Relaxed structures: Cmcm Pd3Te2(010) on Pm-3m NdCd(110)

2 cells of Pd3Te2(010) on 3 of NdCd(110), with [100] along [001]; the film is strained by +1.8% and −1.4% in the plane and −0.1% along its normal. The learned potential PET-MAD placed the film on the substrate, for up to three pairs of terminations. DFT then relaxed up to 6 Å on each side of the interface, with the rest of the substrate held and the rest of the film rigid, and the same atoms of each slab alone.

The interface (15 Cd, 15 Nd, 24 Pd and 16 Te atoms), relaxed in r2SCAN+rVV10:
70
Lattice="3.8227 0 0 0 16.2183 0 0 0 38.4" pbc="T T F"
Nd 3.82 -0.001 7.053
Nd 3.82 5.405 7.053
Nd 3.82 10.811 7.053
Cd 1.913 2.705 7.354
Cd 1.913 8.111 7.354
Cd 1.913 13.517 7.354
Cd 1.917 0.004 9.743
Cd 1.917 5.41 9.743
Cd 1.917 10.816 9.743
Nd 3.816 2.701 10.058
Nd 3.816 8.107 10.058
Nd 3.816 13.513 10.058
Nd 0 0 12.769
Cd 1.911 2.703 12.769
Nd 0 5.406 12.769
Cd 1.911 8.109 12.769
Nd 0 10.812 12.769
Cd 1.911 13.515 12.769
Nd 3.819 2.757 15.405
Nd 3.819 13.529 15.414
Nd 3.818 8.134 15.452
Cd 1.908 0.039 15.56
Cd 1.907 10.833 15.726
Cd 1.907 5.438 15.784
Cd 1.905 2.823 17.946
Cd 1.905 8.204 18.04
Cd 1.906 13.604 17.963
Nd 3.815 0.1 18.411
Nd 3.816 5.506 18.626
Nd 3.816 10.902 18.579
Pd 1.901 1.554 20.421
Pd 1.901 14.932 20.429
Pd 1.904 6.79 20.472
Pd 1.904 9.685 20.45
Te 1.901 4.159 21.012
Te 1.9 12.322 20.978
Te 3.812 0.143 21.673
Te 3.815 8.248 21.663
Pd 3.811 2.71 22.542
Pd 3.813 5.631 22.499
Pd 3.811 10.878 22.488
Pd 3.811 13.796 22.529
Pd 3.809 0.166 24.292
Pd 3.809 8.28 24.29
Te 1.899 6.204 24.549
Te 1.897 10.347 24.544
Te 1.897 2.238 24.593
Te 1.899 14.307 24.58
Pd 3.809 4.22 25.015
Pd 3.809 12.327 25.01
Pd 3.806 1.664 26.663
Pd 3.813 6.78 26.663
Pd 3.806 9.773 26.663
Pd 3.813 14.889 26.663
Te 3.808 4.22 27.676
Te 3.808 12.329 27.676
Te 1.9 0.167 27.841
Te 1.9 8.276 27.841
Pd 1.897 2.685 28.888
Pd 1.895 5.76 28.883
Pd 1.897 10.794 28.888
Pd 1.895 13.869 28.883
Pd 1.905 0.167 30.446
Pd 1.905 8.276 30.446
Te 3.814 2.226 30.988
Te 3.817 6.218 30.98
Te 3.814 10.336 30.988
Te 3.817 14.328 30.98
Pd 1.905 4.223 31.146
Pd 1.905 12.332 31.146

The strained slab of Cmcm Pd3Te2(010) alone (24 Pd and 16 Te atoms), relaxed in r2SCAN+rVV10:
40
Lattice="3.8227 0 0 0 16.2183 0 0 0 24" pbc="T T F"
Pd 1.894 1.676 6.788
Pd 1.893 6.838 6.788
Pd 1.893 9.785 6.787
Pd 1.894 14.947 6.788
Te 1.892 4.257 7.263
Te 1.892 12.366 7.263
Te 3.805 0.202 7.657
Te 3.805 8.312 7.657
Pd 3.803 2.839 8.653
Pd 3.803 5.676 8.653
Pd 3.803 10.947 8.653
Pd 3.804 13.785 8.653
Pd 3.805 0.2 10.305
Pd 3.805 8.309 10.305
Te 1.893 2.248 10.662
Te 1.894 6.261 10.664
Te 1.892 10.357 10.662
Te 1.894 14.371 10.664
Pd 3.805 4.255 11.139
Pd 3.804 12.364 11.139
Pd 3.797 1.696 12.753
Pd 3.805 6.812 12.753
Pd 3.797 9.805 12.753
Pd 3.805 14.921 12.753
Te 3.799 4.252 13.765
Te 3.799 12.361 13.765
Te 1.891 0.199 13.931
Te 1.891 8.308 13.931
Pd 1.888 2.716 14.978
Pd 1.886 5.792 14.973
Pd 1.888 10.826 14.978
Pd 1.886 13.901 14.973
Pd 1.896 0.199 16.536
Pd 1.896 8.308 16.536
Te 3.805 2.258 17.078
Te 3.808 6.25 17.07
Te 3.805 10.367 17.078
Te 3.808 14.36 17.07
Pd 1.896 4.255 17.235
Pd 1.896 12.364 17.235

The interface (15 Cd, 15 Nd, 24 Pd and 16 Te atoms), relaxed in r2SCAN+rVV10:
70
Lattice="3.8227 0 0 0 16.2183 0 0 0 38.4" pbc="T T F"
Nd 3.82 -0.001 7.122
Nd 3.82 5.405 7.122
Nd 3.82 10.811 7.122
Cd 1.913 2.705 7.423
Cd 1.913 8.111 7.423
Cd 1.913 13.517 7.423
Cd 1.917 0.004 9.812
Cd 1.917 5.41 9.812
Cd 1.917 10.816 9.812
Nd 3.816 2.701 10.127
Nd 3.816 8.107 10.127
Nd 3.816 13.513 10.127
Nd 0 0 12.838
Cd 1.911 2.703 12.838
Nd 0 5.406 12.838
Cd 1.911 8.109 12.838
Nd 0 10.812 12.838
Cd 1.911 13.515 12.838
Nd 3.822 8.078 15.413
Cd 1.911 16.162 15.397
Nd 3.822 2.735 15.511
Nd 3.822 13.386 15.529
Cd 1.911 5.411 15.957
Cd 1.911 10.736 15.992
Cd 1.911 8.02 17.865
Nd 3.822 16.11 18.011
Cd 1.911 2.605 18.053
Cd 1.911 13.415 18.084
Nd 3.822 5.242 18.818
Nd 3.822 10.82 18.806
Pd 3.822 2.01 20.159
Te 0 8.065 20.189
Pd 3.822 13.932 20.169
Te 1.911 16.138 20.529
Te 1.91 3.84 20.942
Te 1.91 12.148 21.012
Pd 1.911 6.465 21.252
Pd 1.912 9.544 21.576
Pd 0 15.872 22.554
Pd 3.822 4.873 22.87
Pd 0 7.857 23.009
Pd 3.822 13.063 22.961
Te 3.82 10.431 23.73
Te 3.821 2.206 23.778
Te 1.911 14.593 24.031
Te 1.911 6.329 24.065
Pd 1.909 3.728 25
Pd 1.909 8.99 25.044
Pd 1.909 11.956 25.036
Pd 1.909 0.882 25.082
Pd 1.912 6.403 26.668
Pd 1.912 14.512 26.668
Te 0.001 0.299 27.124
Te 0 4.396 27.121
Te 0.001 8.408 27.124
Te 0 12.505 27.121
Pd 1.913 2.349 27.509
Pd 1.913 10.458 27.509
Pd 1.906 4.978 29.137
Pd 1.905 7.825 29.14
Pd 1.906 13.087 29.137
Pd 1.905 15.934 29.14
Te 1.912 2.347 30.157
Te 1.912 10.456 30.157
Te 3.816 6.402 30.567
Te 3.816 14.511 30.567
Pd 0 0.874 31.026
Pd 0 3.819 31.024
Pd 0 8.983 31.026
Pd 0 11.928 31.024

The strained slab of Cmcm Pd3Te2(010) alone (24 Pd and 16 Te atoms), relaxed in r2SCAN+rVV10:
40
Lattice="3.8227 0 0 0 16.2183 0 0 0 24" pbc="T T F"
Te 0 8.133 6.6
Pd 0.002 14.099 6.897
Te 1.913 3.922 6.989
Te 1.913 16.203 7.063
Te 1.913 12.233 7.383
Pd 1.911 6.528 7.548
Pd 0.001 2.105 7.572
Pd 1.911 9.451 8.007
Pd 0.001 4.739 8.935
Pd 0.002 15.83 9.108
Pd 0.001 12.881 9.335
Pd 0.001 7.699 9.377
Te 0.001 10.244 10.093
Te 0 2.186 10.217
Te 1.912 6.115 10.369
Te 1.913 14.403 10.44
Pd 1.911 0.724 11.441
Pd 1.912 3.618 11.431
Pd 1.912 8.758 11.417
Pd 1.912 11.76 11.424
Pd 1.914 6.211 13.042
Pd 1.914 14.32 13.042
Te 0.003 0.106 13.498
Te 0.002 4.203 13.495
Te 0.003 8.215 13.498
Te 0.002 12.312 13.495
Pd 1.914 2.157 13.882
Pd 1.914 10.266 13.882
Pd 1.908 4.785 15.51
Pd 1.907 7.632 15.514
Pd 1.908 12.894 15.51
Pd 1.907 15.742 15.514
Te 1.914 2.154 16.531
Te 1.914 10.263 16.531
Te 3.817 6.209 16.941
Te 3.817 14.319 16.941
Pd 0.002 0.682 17.399
Pd 0.002 3.626 17.397
Pd 0.002 8.791 17.399
Pd 0.002 11.736 17.397

The interface (15 Cd, 15 Nd, 24 Pd and 16 Te atoms), relaxed in r2SCAN+rVV10:
70
Lattice="3.8227 0 0 0 16.2183 0 0 0 40.32" pbc="T T F"
Nd 3.82 -0.001 7.002
Nd 3.82 5.405 7.002
Nd 3.82 10.811 7.002
Cd 1.913 2.705 7.303
Cd 1.913 8.111 7.303
Cd 1.913 13.517 7.303
Cd 1.917 0.004 9.692
Cd 1.917 5.41 9.692
Cd 1.917 10.816 9.692
Nd 3.816 2.701 10.007
Nd 3.816 8.107 10.007
Nd 3.816 13.513 10.007
Nd 0 0 12.718
Cd 1.911 2.703 12.718
Nd 0 5.406 12.718
Cd 1.911 8.109 12.718
Nd 0 10.812 12.718
Cd 1.911 13.515 12.718
Nd 0.017 2.831 15.269
Cd 1.933 10.714 15.377
Cd 1.931 0.096 15.5
Nd 0.024 7.896 15.475
Nd 0.019 13.497 15.532
Cd 1.932 5.321 16.207
Cd 1.937 2.769 17.7
Cd 1.945 7.628 18.084
Nd 0.045 10.558 18.122
Cd 1.937 13.37 18.129
Nd 0.029 16.145 18.23
Te 1.99 1.549 20.26
Nd 1.991 5.22 20.338
Pd 0.06 7.418 20.254
Te 1.972 9.712 20.363
Pd 0.089 0.047 21.429
Pd 0.084 3.16 21.439
Pd 0.071 11.211 21.464
Pd 0.106 5.704 22.716
Pd 0.094 13.752 22.994
Te 2.026 7.622 23.321
Te 1.996 11.803 23.317
Te 2.006 15.676 23.331
Te 2.015 3.656 23.443
Pd 0.103 1.575 23.833
Pd 0.104 9.688 23.831
Pd 0.107 7.086 25.331
Pd 0.1 4.184 25.465
Pd 0.098 12.286 25.485
Pd 0.101 15.219 25.476
Te 0.102 1.597 26.42
Te 0.102 9.706 26.42
Te 2.013 5.652 26.659
Te 2.013 13.761 26.659
Pd 2.014 0.108 27.626
Pd 2.013 3.087 27.625
Pd 2.014 8.217 27.626
Pd 2.013 11.196 27.625
Pd 2.006 5.655 29.224
Pd 2.006 13.764 29.224
Te 0.093 3.528 29.871
Te 0.092 7.772 29.867
Te 0.093 11.637 29.871
Te 0.092 15.881 29.867
Pd 2.003 1.596 30.101
Pd 2.003 9.705 30.101
Pd 2.005 4.271 31.626
Pd 2.005 7.043 31.628
Pd 2.005 12.38 31.626
Pd 2.005 15.152 31.628
Te 0.096 5.654 32.996
Te 0.096 13.763 32.996

The strained slab of Cmcm Pd3Te2(010) alone (24 Pd and 16 Te atoms), relaxed in r2SCAN+rVV10:
40
Lattice="3.8227 0 0 0 16.2183 0 0 0 25.92" pbc="T T F"
Te 1.94 1.409 6.536
Te 1.94 9.518 6.536
Pd 0.029 0.001 7.845
Pd 0.029 2.817 7.846
Pd 0.029 8.11 7.845
Pd 0.029 10.927 7.846
Pd 0.029 5.462 9.363
Pd 0.029 13.571 9.364
Te 1.94 3.524 9.664
Te 1.94 7.4 9.662
Te 1.94 11.633 9.664
Te 1.94 15.51 9.662
Pd 0.028 1.407 10.27
Pd 0.028 9.517 10.27
Pd 0.028 3.995 11.896
Pd 0.028 6.928 11.895
Pd 0.028 12.105 11.896
Pd 0.028 15.037 11.895
Te 0.028 1.407 12.84
Te 0.028 9.516 12.84
Te 1.939 5.462 13.08
Te 1.939 13.571 13.08
Pd 1.939 2.897 14.045
Pd 1.94 8.027 14.046
Pd 1.939 11.006 14.045
Pd 1.94 16.137 14.046
Pd 1.933 5.465 15.644
Pd 1.933 13.574 15.644
Te 0.02 3.338 16.291
Te 0.018 7.582 16.288
Te 0.02 11.447 16.291
Te 0.018 15.691 16.288
Pd 1.929 1.406 16.521
Pd 1.929 9.515 16.521
Pd 1.931 4.081 18.046
Pd 1.931 6.853 18.048
Pd 1.931 12.19 18.046
Pd 1.931 14.962 18.048
Te 0.022 5.464 19.416
Te 0.022 13.573 19.416
